Relaxed structures from a DFT study of these cases:
- N on O's site with added F near the interface of amorphous Al2O3 on amorphous InGaZnO4
- N on O's site near the interface of amorphous Al2O3 on amorphous InGaZnO4

They can include metastable forms and reference structures, such as a clean host or a free molecule. Learned potentials proposed many of the starting structures, and made any amorphous part.

A periodic cell (Al52FGa20In20NO157Zn20, charge -1, net moment 1 μB), relaxed in r2SCAN:
271
Lattice="11 0 0 0 11 0 0 0 25.6374" pbc="T T T"
Ga 8.316 3.733 0.329
O 7.604 9.48 0.258
O 0.295 9.909 0.265
In 2.592 3.944 0.513
Zn 6.914 0.239 0.644
Zn 3.581 0.517 0.669
O 5.755 7.188 0.749
Ga 5.72 5.294 1.103
O 8.998 5.303 1.117
In 3.604 7.502 1.096
In 9.434 9.075 1.096
O 5.872 3.215 1.195
In 10.969 6.125 1.169
O 1.402 7.703 1.161
O 3.862 5.377 1.341
O 3.112 2.182 1.633
O 9.098 2.636 1.624
O 3.376 9.79 1.594
Zn 0.001 2.873 1.655
O 0.435 0.954 1.769
Zn 1.502 9.626 1.85
O 0.955 4.451 2.182
O 5.825 0.263 2.318
Ga 5.839 2.081 2.578
O 9.688 7.512 2.563
O 8.861 10.543 2.558
O 6.432 5.522 2.895
Zn 8.489 5.777 2.977
Ga 10.433 0.279 3.145
O 4.343 7.683 3.11
Ga 2.894 1.993 3.428
Zn 8.889 2.818 3.533
O 0.46 9.694 3.516
In 4.352 9.861 3.469
O 1.112 6.679 3.732
O 7.192 2.028 3.836
O 4.64 2.649 3.9
Zn 5.03 4.662 4.002
Ga 1.373 4.829 3.974
Ga 10.799 7.944 3.987
O 2.977 0.329 4.145
In 7.485 10.897 4.221
O 1.661 2.955 4.339
O 9.379 4.502 4.263
Zn 2.933 7.085 4.301
In 6.104 7.304 4.287
O 6.109 9.374 4.445
O 10.119 1.418 4.55
O 3.238 5.142 4.577
O 7.991 6.868 5.022
Zn 1.679 10.168 5.022
O 3.022 8.806 5.146
Ga 5.759 2.375 5.521
O 6.214 4.183 5.545
Zn 0.147 2.862 5.644
O 8.821 10.053 5.63
O 10.731 8.079 5.791
O 0.864 4.826 5.883
O 6.697 0.897 6.011
In 8.309 4.944 5.97
O 5.106 6.766 6.094
In 2.815 3.995 6.379
O 4.171 2.292 6.58
In 9.84 0.485 6.703
Zn 0.33 6.449 6.731
In 8.752 8.189 6.66
O 0.897 10.696 6.712
In 3.965 8.252 6.931
Zn 2.781 0.862 7.087
O 9.747 2.603 7.065
O 1.528 2.468 7.159
O 4.271 10.361 7.272
Zn 5.679 5.347 7.365
O 9.455 6.211 7.378
O 1.814 7.547 7.572
In 6.474 10.776 7.716
O 7.449 4.392 7.806
O 7.064 8.737 7.793
Ga 0.85 9.159 7.779
O 4.012 4.471 8.043
O 8.486 0.382 8.35
In 8.09 2.523 8.543
O 10.165 8.895 8.498
Ga 4.41 2.66 8.552
O 6.075 1.857 8.657
In 0.256 3.02 8.759
Zn 8.558 5.482 9.017
O 4.263 8.264 9.027
O 3.35 1.109 9.082
O 2.056 9.691 9.16
Ga 3.946 10.174 9.156
O 5.923 6.067 9.258
O 10.967 1.059 9.395
Zn 2.246 7.596 9.55
O 9.478 3.816 9.658
In 6.35 8.111 9.664
O 5.738 10.356 9.82
Zn 1.646 0.407 10.04
O 1.647 3.927 9.986
Ga 9.918 7.946 10.092
Ga 4.622 5.256 10.239
O 8.297 6.994 10.21
In 9.443 0.146 10.408
O 4.486 3.392 10.384
O 0.446 7.009 10.439
Zn 6.075 1.249 10.552
O 7.985 1.67 10.64
O 3.126 6.339 10.722
Ga 2.823 3.025 11.172
O 9.229 9.287 11.255
F 0.665 10.086 11.373
O 2.159 1.404 11.622
In 1.128 5.325 11.567
In 9.148 3.008 11.708
N 3.388 9.308 11.662
Ga 4.173 7.468 11.904
O 5.339 5.889 11.979
Zn 7.426 6.32 11.959
O 5.892 8.41 11.969
O 5.197 1.203 12.235
O 0 3.572 12.291
O 8.11 4.627 12.447
Zn 4.918 10.315 12.351
O 10.038 1.011 12.522
O 2.743 4.21 12.565
Ga 1.821 9.246 12.691
Ga 0.856 1.261 12.878
Ga 9.599 8.925 13.041
O 8.216 7.686 13.314
O 0.35 8.26 13.315
Zn 4.343 4.792 13.358
O 3.15 7.648 13.432
O 0.454 5.608 13.578
Ga 5.939 2.005 13.664
O 7.794 2.188 13.742
Ga 6.606 8.437 13.767
O 1.528 10.722 13.791
O 5.864 3.806 13.985
O 6.239 10.217 14.024
Al 0.063 3.961 14.091
Al 7.72 4.073 14.076
O 0.782 2.314 14.364
O 9.494 9.99 14.535
Al 0.56 6.996 14.562
In 9.356 1.13 14.739
O 9.407 3.779 14.847
O 7.411 5.577 15.057
O 4.075 5.705 15.204
Al 3.559 7.514 15.198
O 5.666 7.621 15.206
O 5.345 1.466 15.381
O 3.185 9.313 15.466
Al 1.828 10.454 15.487
O 1.927 6.775 15.602
O 10.168 7.277 15.588
Al 6.263 10.967 15.628
O 3.045 3.373 15.791
Al 5.758 5.747 15.812
O 0.679 4.244 15.954
Al 2.423 5.052 16.026
Al 8.597 6.533 16.03
Al 9.795 9.018 16.017
Al 1.384 2.473 16.093
O 7.888 0.358 16.198
O 2.205 0.918 16.329
O 8.142 8.296 16.323
Al 4.584 2.772 16.408
O 0.446 9.696 16.363
O 10.493 1.884 16.535
Al 9.764 3.586 16.68
O 5.588 9.805 16.748
O 5.684 4.159 16.767
Al 6.476 8.246 16.97
Al 3.934 9.372 17.077
O 8.03 2.871 17.229
O 8.928 5.188 17.168
O 3.988 7.624 17.224
O 6.648 6.416 17.357
Al 7.244 4.409 17.604
Al 7.909 1.207 17.756
O 2.493 5.267 17.797
O 4.266 1.968 17.933
O 1.533 2.605 18.042
O 2.781 10.195 17.988
Al 1.002 9.624 18.106
Al 2.63 1.049 18.203
Al 2.792 6.924 18.356
O 10.305 3.545 18.489
O 1.371 7.948 18.491
O 6.47 0.611 18.586
O 10.205 9.136 18.599
Al 10.858 1.815 18.655
Al 1.185 4.332 18.665
O 6.778 8.543 18.705
O 0.838 0.251 18.848
O 9.276 0.84 18.807
O 0.131 5.755 18.929
Al 9.452 5.077 19.218
Al 7.215 6.841 19.163
O 7.474 4.795 19.32
O 8.96 6.868 19.311
Al 10.718 7.465 19.266
Al 5.107 1.588 19.489
Al 6.33 10.075 19.644
Al 9.418 10.3 19.69
O 4.669 9.354 19.877
O 3.344 0.975 19.953
O 3.461 6.759 19.969
O 1.924 4.24 20.346
O 5.955 6.438 20.349
O 0.438 1.954 20.458
O 5.982 2.888 20.451
O 7.904 10.065 20.503
Al 0.933 0.223 20.74
Al 6.158 4.689 20.806
Al 4.882 7.83 20.85
O 5.648 0.449 20.866
O 9.753 4.739 20.949
O 2.04 9.78 20.87
Al 3.741 10.49 20.916
O 0.113 7.516 21.001
Al 2.95 5.511 21.084
O 10.38 10.434 21.121
Al 1.317 3.014 21.491
O 4.383 4.634 21.684
Al 6.602 1.712 21.819
Al 0.032 5.815 21.81
Al 1.671 8.182 21.803
O 6.199 8.585 21.875
O 3.556 8.173 22.085
O 1.782 6.262 22.169
Al 7.564 9.583 22.174
O 8.274 2.365 22.257
O 7.196 4.894 22.324
Al 8.881 4.215 22.413
O 1 0.489 22.549
O 2.704 2.478 22.531
O 0.411 3.965 22.638
O 3.892 10.93 22.739
Al 4.152 3.406 22.941
Al 10.597 10.248 22.901
O 7.008 0.116 23.036
O 9.068 9.086 23.023
O 5.633 2.456 23.133
O 9.779 5.959 23.101
Al 2.49 0.851 23.304
O 0.768 8.871 23.301
Al 4.17 7.913 23.686
Al 5.364 10.8 23.739
Al 6.595 5.777 23.752
O 5.025 6.427 23.762
Al 9.278 7.475 23.797
Al 8.696 1.707 23.872
O 10.004 0.533 24.211
O 9.322 3.54 24.225
Al 0.113 3.915 24.34
O 7.603 7.157 24.28
O 5.314 9.149 24.404
O 4.072 3.488 24.709
O 2.829 8.033 24.803
O 2.165 0.52 24.967
Al 5.729 2.662 25.028
Al 1.056 8.391 25.034
O 6.717 4.597 25.122
O 5.202 0.83 25.204
O 7.513 1.951 25.193
O 1.01 5.133 25.219
O 10.284 7.66 25.256
Al 6.565 8.221 25.259
O 0.598 2.563 25.363
Al 0.462 0.735 25.52

A periodic cell (Al52FGa20In20NO157Zn20), relaxed in r2SCAN:
271
Lattice="11 0 0 0 11 0 0 0 25.6374" pbc="T T T"
O 7.599 9.482 0.229
O 0.285 9.908 0.246
Ga 8.304 3.732 0.325
In 2.581 3.93 0.519
Zn 6.918 0.242 0.65
Zn 3.568 0.512 0.665
O 5.723 7.185 0.661
Ga 5.709 5.295 1.09
O 8.991 5.3 1.105
In 3.59 7.503 1.08
O 1.399 7.703 1.125
In 9.427 9.07 1.085
O 5.87 3.208 1.182
In 10.97 6.119 1.162
O 3.853 5.377 1.32
O 3.107 2.168 1.638
O 9.08 2.626 1.614
O 3.365 9.782 1.586
Zn 10.982 2.864 1.653
O 0.417 0.944 1.76
Zn 1.489 9.624 1.836
O 0.955 4.432 2.17
O 5.803 0.256 2.299
O 9.688 7.499 2.538
Ga 5.82 2.071 2.568
O 8.85 10.53 2.553
O 6.419 5.524 2.872
Zn 8.484 5.76 2.977
Ga 10.425 0.264 3.146
O 4.352 7.671 3.087
Ga 2.881 1.97 3.435
Zn 8.878 2.791 3.529
O 0.453 9.675 3.506
In 4.342 9.849 3.468
O 1.109 6.65 3.696
O 7.173 2.01 3.831
O 4.628 2.634 3.898
Zn 5.023 4.652 3.992
Ga 1.364 4.801 3.975
Ga 10.798 7.917 3.967
O 2.962 0.309 4.172
In 7.493 10.887 4.238
O 1.638 2.929 4.335
O 9.381 4.476 4.252
Zn 2.934 7.052 4.263
In 6.104 7.297 4.287
O 6.109 9.367 4.433
O 10.101 1.396 4.552
O 3.23 5.114 4.585
O 7.989 6.832 5.005
Zn 1.658 10.113 5.03
O 3.011 8.764 5.125
Ga 5.763 2.361 5.506
O 6.21 4.171 5.529
Zn 0.138 2.833 5.653
O 8.822 10.042 5.654
O 10.72 8.043 5.767
O 0.866 4.81 5.89
O 6.705 0.895 6.025
In 8.319 4.904 5.969
O 5.097 6.732 6.081
In 2.81 3.983 6.408
O 4.175 2.281 6.583
In 8.758 8.154 6.645
In 9.839 0.46 6.746
Zn 0.322 6.435 6.73
O 0.908 10.662 6.738
In 3.94 8.199 6.92
Zn 2.773 0.839 7.025
O 9.735 2.576 7.083
O 1.521 2.453 7.172
O 4.265 10.308 7.22
Zn 5.694 5.309 7.332
O 9.445 6.174 7.377
O 1.805 7.535 7.58
In 6.479 10.741 7.71
O 7.441 4.326 7.793
O 7.063 8.701 7.756
Ga 0.864 9.153 7.846
O 4.04 4.425 8.093
O 8.475 0.347 8.387
O 10.173 8.872 8.529
In 8.027 2.466 8.595
Ga 4.417 2.567 8.557
O 6.049 1.744 8.727
In 0.203 3.001 8.758
O 3.328 1.037 9.035
Zn 8.524 5.442 9.015
O 4.246 8.219 9.038
Ga 3.95 10.139 9.085
O 5.941 6.027 9.226
O 2.079 9.654 9.232
O 10.922 1.032 9.396
Zn 2.247 7.538 9.554
In 6.37 8.072 9.623
O 9.411 3.754 9.691
O 5.717 10.259 9.791
Zn 1.636 0.447 9.973
O 1.601 3.909 9.985
Ga 4.613 5.125 10.113
Ga 9.92 7.931 10.131
O 8.315 6.97 10.197
O 4.455 3.271 10.382
In 9.404 0.13 10.452
O 0.461 7.002 10.462
Zn 5.997 1.013 10.699
O 7.891 1.599 10.723
O 3.161 6.275 10.679
Ga 2.792 3.017 11.168
O 9.253 9.265 11.327
F 0.686 10.088 11.321
O 2.117 1.395 11.605
In 1.095 5.305 11.569
In 9.069 2.983 11.747
Ga 4.36 7.234 11.802
O 5.335 5.613 11.902
Zn 7.385 6.311 11.936
O 6.053 8.094 11.923
O 10.931 3.596 12.312
O 5.08 1.007 12.416
N 3.373 8.871 12.439
O 10.015 1.008 12.538
O 8.083 4.637 12.484
O 2.698 4.189 12.569
Ga 1.612 9.411 12.749
Ga 0.808 1.403 12.874
Ga 9.546 8.925 13.14
Zn 4.433 10.334 13.268
Zn 4.32 4.703 13.384
O 3.481 7.63 13.405
O 8.245 7.644 13.437
O 0.315 8.284 13.361
O 0.481 5.663 13.587
Ga 5.952 1.944 13.695
O 7.808 2.186 13.783
Ga 6.608 8.393 13.768
O 1.468 10.874 13.833
O 5.841 3.741 14.039
Al 0.025 4.039 14.112
Al 7.685 4.079 14.108
O 6.244 10.147 14.15
O 0.768 2.422 14.363
Al 0.583 7.037 14.604
O 9.488 9.974 14.649
In 9.35 1.089 14.787
O 9.381 3.872 14.88
O 7.375 5.58 15.092
O 3.353 9.47 15.14
O 4.088 5.785 15.193
O 5.704 7.649 15.288
Al 3.669 7.699 15.31
O 5.328 1.423 15.414
Al 1.988 10.499 15.513
O 2.004 6.903 15.574
O 10.227 7.276 15.668
Al 6.23 10.932 15.747
O 3.069 3.444 15.752
O 0.705 4.336 15.945
Al 5.741 5.777 15.852
Al 2.459 5.133 15.975
Al 8.64 6.528 15.975
Al 1.395 2.566 16.056
Al 9.852 9.015 16.172
O 7.86 0.37 16.253
O 2.228 1.032 16.281
O 0.557 9.687 16.295
Al 4.585 2.793 16.378
O 8.183 8.253 16.377
O 10.481 1.936 16.519
Al 9.707 3.606 16.691
O 5.663 4.177 16.777
O 5.588 9.772 16.877
Al 6.538 8.237 16.988
O 8.895 5.223 17.193
O 7.999 2.901 17.256
O 3.913 7.723 17.273
O 6.573 6.416 17.427
Al 7.211 4.448 17.617
Al 7.88 1.236 17.794
O 2.483 5.293 17.759
Al 4.19 9.36 17.846
O 2.762 10.253 17.774
O 4.279 2 17.916
O 1.531 2.647 18.016
Al 1.034 9.66 18.016
Al 2.636 1.11 18.124
Al 2.712 6.929 18.328
O 10.148 9.161 18.403
O 10.308 3.582 18.473
O 1.358 8.019 18.534
O 6.469 0.596 18.643
Al 10.87 1.847 18.611
Al 1.158 4.367 18.611
O 0.836 0.255 18.797
O 9.299 0.893 18.774
O 6.765 8.528 18.76
O 0.12 5.807 18.861
Al 9.453 5.11 19.198
Al 7.205 6.821 19.195
Al 10.694 7.498 19.236
O 7.46 4.811 19.342
O 8.95 6.897 19.346
Al 5.106 1.58 19.464
O 4.557 9.384 19.638
Al 9.476 10.346 19.606
Al 6.378 10.018 19.794
O 3.32 0.969 19.89
O 3.452 6.772 19.925
O 1.885 4.284 20.312
O 0.449 1.961 20.417
O 5.992 2.852 20.45
O 5.943 6.434 20.394
O 8 10.218 20.495
Al 0.974 0.239 20.686
Al 4.841 7.814 20.747
Al 6.153 4.665 20.809
O 2.083 9.802 20.837
O 5.558 0.406 20.869
O 9.777 4.749 20.921
Al 3.758 10.544 20.924
O 0.121 7.531 20.966
O 10.458 10.37 21.034
Al 2.95 5.512 21.052
Al 1.3 3.038 21.456
O 6.193 8.835 21.47
O 4.368 4.605 21.64
Al 6.601 1.7 21.815
Al 0.048 5.833 21.789
Al 1.672 8.212 21.761
O 3.606 8.237 22.016
O 1.81 6.305 22.14
Al 7.603 9.651 22.124
O 8.277 2.365 22.241
O 7.203 4.877 22.31
Al 8.896 4.223 22.386
O 0.992 0.502 22.504
O 2.685 2.489 22.498
O 0.419 3.989 22.625
O 3.863 10.957 22.744
Al 10.614 10.261 22.843
Al 4.138 3.4 22.925
O 6.986 0.13 22.994
O 9.067 9.098 22.972
O 5.616 2.442 23.12
O 9.784 5.977 23.066
Al 2.46 0.876 23.297
O 0.774 8.883 23.267
O 5.036 6.441 23.622
Al 4.151 7.908 23.641
Al 6.593 5.767 23.727
Al 5.348 10.831 23.72
Al 9.281 7.488 23.763
Al 8.718 1.739 23.862
O 10.006 0.536 24.173
O 9.325 3.556 24.206
O 7.589 7.179 24.2
Al 0.117 3.921 24.33
O 5.366 9.132 24.255
O 4.06 3.482 24.695
O 2.832 8.049 24.766
O 2.149 0.527 24.956
Al 5.72 2.656 25.019
Al 1.048 8.397 25.008
O 6.702 4.608 25.108
O 5.198 0.819 25.2
O 7.51 1.957 25.168
O 1.013 5.136 25.208
O 10.275 7.667 25.226
Al 6.568 8.232 25.211
O 0.583 2.562 25.352
Al 0.447 0.733 25.513

A periodic cell (Al52FGa20In20NO157Zn20, charge +1, net moment 1 μB), relaxed in r2SCAN:
271
Lattice="11 0 0 0 11 0 0 0 25.6374" pbc="T T T"
O 7.573 9.486 0.233
O 0.277 9.927 0.246
Ga 8.289 3.759 0.313
In 2.568 3.954 0.495
Zn 6.943 0.263 0.649
Zn 3.552 0.544 0.671
O 5.696 7.194 0.66
Ga 5.692 5.31 1.07
O 8.964 5.332 1.097
In 3.565 7.507 1.084
O 1.381 7.726 1.14
In 9.415 9.092 1.053
O 5.862 3.236 1.176
In 10.945 6.144 1.154
O 3.839 5.382 1.33
O 3.096 2.206 1.631
O 9.084 2.66 1.597
Zn 10.986 2.9 1.635
O 3.369 9.812 1.583
O 0.429 0.983 1.746
Zn 1.492 9.661 1.822
O 0.935 4.475 2.179
O 5.86 0.287 2.341
O 9.673 7.54 2.535
O 8.835 10.6 2.465
Ga 5.832 2.114 2.565
O 6.402 5.55 2.86
Zn 8.463 5.816 2.955
Ga 10.405 0.298 3.094
O 4.299 7.692 3.086
Ga 2.864 2.003 3.42
Zn 8.879 2.863 3.497
O 0.446 9.731 3.491
In 4.314 9.87 3.469
O 1.112 6.713 3.727
O 7.181 2.095 3.835
O 4.614 2.668 3.879
Zn 4.996 4.672 3.935
Ga 10.797 7.98 3.939
Ga 1.373 4.866 3.96
O 2.945 0.343 4.146
In 7.414 10.909 4.104
O 9.401 4.537 4.234
Zn 2.924 7.113 4.321
In 6.045 7.308 4.264
O 1.674 2.997 4.36
O 6.082 9.362 4.408
O 10.141 1.467 4.491
O 3.236 5.168 4.577
O 7.945 6.857 4.968
Zn 1.65 10.164 5.022
O 3.021 8.838 5.162
O 8.83 10.069 5.445
Ga 5.731 2.39 5.476
O 6.174 4.209 5.522
Zn 0.152 2.934 5.64
O 10.717 8.125 5.748
O 6.56 0.835 5.899
O 0.881 4.88 5.892
In 8.344 4.966 5.937
O 5.032 6.823 6.096
In 2.814 3.986 6.354
In 9.828 0.524 6.492
In 8.72 8.224 6.505
O 4.146 2.257 6.574
Zn 0.326 6.519 6.678
O 0.897 10.727 6.733
O 9.771 2.607 7.027
In 3.896 8.256 6.985
Zn 2.723 0.852 7.137
O 1.526 2.49 7.168
Zn 5.71 5.332 7.22
O 9.451 6.3 7.347
O 4.192 10.253 7.469
O 1.807 7.662 7.586
O 7.053 8.79 7.629
In 6.398 10.815 7.652
O 7.504 4.401 7.753
Ga 0.844 9.285 7.909
O 4.062 4.452 8.025
O 8.473 0.398 8.131
In 8.13 2.543 8.49
Ga 4.415 2.61 8.507
O 6.113 1.877 8.586
O 10.137 9.01 8.598
In 0.267 2.981 8.786
Zn 8.624 5.488 8.974
O 5.931 6.144 9.031
O 3.345 1.1 9.105
O 1.961 9.65 9.379
Ga 3.982 10.215 9.402
O 10.988 1.024 9.473
Zn 2.083 7.476 9.537
In 6.513 8.133 9.5
O 4.319 8.306 9.461
O 9.486 3.806 9.646
O 5.919 10.406 9.766
Ga 4.632 5.172 9.925
O 1.69 3.834 9.992
In 9.346 10.954 10.015
Zn 1.674 0.442 10.13
Ga 9.979 7.918 10.126
O 8.317 7.059 10.166
O 4.559 3.333 10.322
O 0.412 6.863 10.41
Zn 6.132 1.356 10.516
O 3.129 6.177 10.47
O 8.083 1.564 10.555
Ga 2.915 2.994 11.181
Ga 4.375 7.49 11.253
O 9.701 9.365 11.297
F 3.59 10.228 11.326
In 1.178 5.239 11.573
O 2.105 1.44 11.68
In 9.164 2.892 11.736
O 5.45 5.957 11.664
Zn 7.473 6.286 11.898
O 5.832 8.561 11.967
O 5.282 1.328 12.222
O 10.97 3.617 12.302
Zn 5.33 10.43 12.33
O 8.15 4.6 12.395
O 2.854 4.239 12.517
N 3.136 7.987 12.588
O 10.048 1.079 12.75
Ga 0.857 1.399 12.999
Ga 9.638 8.953 13.109
Zn 4.405 5.063 13.209
O 8.188 7.751 13.178
Ga 1.998 9.254 13.394
O 3.528 7.133 13.534
O 0.383 8.298 13.486
O 0.548 5.646 13.606
Ga 5.891 2.179 13.695
O 7.745 2.273 13.783
Ga 6.572 8.406 13.773
O 1.474 10.878 13.942
O 5.848 4.003 13.973
Al 0.054 4.033 14.101
Al 7.766 4.146 14.057
O 6.269 10.197 14.09
O 0.976 2.55 14.366
O 9.42 9.97 14.596
Al 0.526 6.968 14.688
In 9.265 1.11 14.791
O 9.422 3.846 14.855
O 7.453 5.641 15.045
O 2.977 9.177 15.048
O 5.665 7.634 15.25
O 5.296 1.511 15.354
O 4.085 5.73 15.425
Al 3.613 7.521 15.445
O 1.926 6.794 15.693
O 10.128 7.255 15.683
Al 1.933 10.47 15.72
Al 6.159 10.979 15.669
Al 5.797 5.667 15.805
O 3.044 3.427 15.865
Al 1.388 2.555 16.104
O 0.641 4.312 16.077
Al 2.44 5.077 16.091
Al 8.551 6.54 16.149
Al 9.772 9.021 16.069
O 7.795 0.348 16.23
O 2.244 1.041 16.328
Al 4.558 2.78 16.435
O 8.124 8.319 16.373
O 0.415 9.712 16.379
O 10.511 1.903 16.476
Al 9.793 3.601 16.68
O 5.737 4.101 16.773
O 5.463 9.797 16.78
Al 6.454 8.261 16.934
O 8.89 5.152 17.223
O 8.058 2.816 17.257
O 6.65 6.421 17.347
O 3.907 7.712 17.326
Al 7.256 4.316 17.646
O 2.684 10.172 17.653
Al 7.874 1.165 17.795
O 4.276 1.948 17.946
O 2.478 5.258 17.865
Al 4.161 9.358 17.887
O 1.513 2.617 18.075
Al 0.93 9.61 18.095
Al 2.603 1.092 18.167
Al 2.693 6.906 18.38
O 10.296 3.541 18.51
O 1.335 7.981 18.575
O 10.151 9.126 18.578
O 6.458 0.543 18.658
Al 10.859 1.82 18.659
Al 1.122 4.341 18.657
O 6.674 8.524 18.716
O 0.857 0.237 18.836
O 9.301 0.837 18.774
O 0.083 5.781 18.903
Al 7.162 6.812 19.15
Al 9.425 5.074 19.221
O 7.431 4.764 19.345
O 8.901 6.867 19.326
Al 10.656 7.468 19.292
Al 5.096 1.53 19.49
O 4.51 9.376 19.656
Al 9.449 10.33 19.679
Al 6.35 9.989 19.814
O 3.309 0.903 19.899
O 3.429 6.769 19.975
O 1.853 4.273 20.355
O 5.916 6.41 20.355
O 0.424 1.943 20.458
O 5.971 2.82 20.462
O 7.963 10.187 20.524
Al 0.95 0.227 20.733
Al 6.13 4.644 20.797
Al 4.819 7.785 20.766
O 5.543 0.373 20.895
O 9.744 4.736 20.948
O 2.034 9.779 20.858
O 0.076 7.501 21.018
Al 3.724 10.491 20.972
Al 2.927 5.495 21.083
O 10.418 10.402 21.101
Al 1.281 3.022 21.486
O 6.176 8.798 21.47
O 4.359 4.591 21.642
Al 6.586 1.677 21.827
Al 0.034 5.803 21.822
Al 1.638 8.196 21.787
O 3.591 8.279 22.025
O 1.802 6.307 22.173
Al 7.572 9.627 22.154
O 8.254 2.357 22.255
O 7.17 4.873 22.305
Al 8.854 4.214 22.397
O 0.983 0.498 22.546
O 2.677 2.481 22.509
O 0.417 3.999 22.64
O 3.847 10.954 22.774
Al 4.132 3.388 22.924
Al 10.591 10.263 22.887
O 6.971 0.117 23.016
O 9.044 9.094 23.003
O 5.599 2.418 23.132
O 9.766 5.952 23.103
Al 2.453 0.881 23.319
O 0.752 8.883 23.287
O 5.01 6.457 23.601
Al 4.132 7.928 23.646
Al 6.565 5.778 23.712
Al 5.334 10.845 23.747
Al 9.264 7.478 23.771
Al 8.701 1.741 23.874
O 9.987 0.545 24.202
O 9.304 3.555 24.212
O 7.565 7.182 24.199
Al 0.089 3.952 24.335
O 5.35 9.14 24.262
O 4.055 3.495 24.692
O 2.817 8.056 24.777
O 2.14 0.547 24.977
Al 5.708 2.663 25.021
Al 1.037 8.407 25.017
O 6.685 4.621 25.095
O 5.193 0.828 25.232
O 7.496 1.966 25.179
O 0.994 5.163 25.213
O 10.26 7.675 25.233
Al 6.548 8.236 25.211
O 0.581 2.592 25.344
Al 0.437 0.759 25.51
